Relaxed structures: Pm-3m TmTl(110) on Fm-3m Cu(100)

2 cells of TmTl(110) on 6 of Cu(100), with [1-10] along [011]; the film is strained by +2.1% and −3.7% in the plane and +0.0% along its normal. The learned potential PET-MAD placed the film on the substrate, for up to three pairs of terminations. DFT then relaxed up to 6 Å on each side of the interface, with the rest of the substrate held and the rest of the film rigid, and the same atoms of each slab alone.

The interface (42 Cu, 10 Tl and 10 Tm atoms), relaxed in r2SCAN+rVV10:
62
Lattice="5.0479 0 0 0 7.5718 0 0 0 38.4" pbc="T T F"
Cu 0 2.523 7.307
Cu 2.524 2.523 7.307
Cu 0 5.047 7.307
Cu 2.524 5.047 7.307
Cu 0 7.57 7.307
Cu 2.524 7.57 7.307
Cu 1.261 1.261 9.025
Cu 3.785 1.261 9.025
Cu 1.261 3.784 9.025
Cu 3.785 3.784 9.025
Cu 1.261 6.308 9.025
Cu 3.785 6.308 9.025
Cu 0.001 0.001 10.803
Cu 2.525 0.001 10.803
Cu 0.001 2.525 10.803
Cu 2.525 2.525 10.803
Cu 0.001 5.049 10.803
Cu 2.525 5.049 10.803
Cu 1.262 1.262 12.557
Cu 3.786 1.262 12.557
Cu 1.262 3.786 12.557
Cu 3.786 3.786 12.557
Cu 1.262 6.31 12.557
Cu 3.786 6.31 12.557
Cu 0.002 0.018 14.337
Cu 2.522 0.018 14.337
Cu 0.002 5.032 14.337
Cu 2.521 5.032 14.336
Cu 0.002 2.524 14.352
Cu 2.521 2.524 14.352
Cu 3.785 6.313 16.041
Cu 3.785 3.76 16.148
Cu 1.262 6.313 16.073
Cu 1.262 1.28 16.164
Cu 3.786 1.289 16.153
Cu 1.261 3.769 16.159
Cu 2.53 5.085 17.835
Cu 5.038 5.083 17.834
Cu 2.531 7.539 17.844
Cu 5.042 7.537 17.843
Cu 0.029 2.527 18.012
Cu 2.492 2.53 18.012
Tl 3.783 6.33 20.14
Tm 1.259 0.723 20.176
Tm 1.259 4.373 20.174
Tl 3.783 2.552 20.401
Tm 3.781 0.646 22.897
Tm 3.781 4.502 22.892
Tl 1.257 6.357 22.912
Tl 1.257 2.572 23.017
Tm 1.257 0.685 25.566
Tl 3.781 2.578 25.566
Tm 1.257 4.471 25.566
Tl 3.781 6.364 25.566
Tm 3.78 0.684 28.238
Tm 3.78 4.47 28.238
Tl 1.26 2.576 28.276
Tl 1.26 6.362 28.276
Tm 1.249 0.674 31.011
Tl 3.771 2.567 31.007
Tm 1.249 4.46 31.011
Tl 3.771 6.353 31.007

The strained slab of Pm-3m TmTl(110) alone (10 Tl and 10 Tm atoms), relaxed in r2SCAN+rVV10:
20
Lattice="5.0479 0 0 0 7.5718 0 0 0 24" pbc="T T F"
Tl 3.735 2.569 6.552
Tl 3.735 6.355 6.552
Tm 1.211 0.675 6.711
Tm 1.211 4.461 6.712
Tm 3.743 0.689 9.373
Tl 1.219 2.581 9.396
Tm 3.743 4.475 9.373
Tl 1.219 6.367 9.396
Tm 1.226 0.698 12.013
Tl 3.75 2.591 12.013
Tm 1.226 4.484 12.013
Tl 3.75 6.377 12.013
Tm 3.749 0.697 14.686
Tl 1.229 2.59 14.724
Tm 3.749 4.483 14.686
Tl 1.229 6.375 14.724
Tm 1.218 0.687 17.458
Tl 3.74 2.58 17.455
Tm 1.218 4.473 17.458
Tl 3.74 6.366 17.455
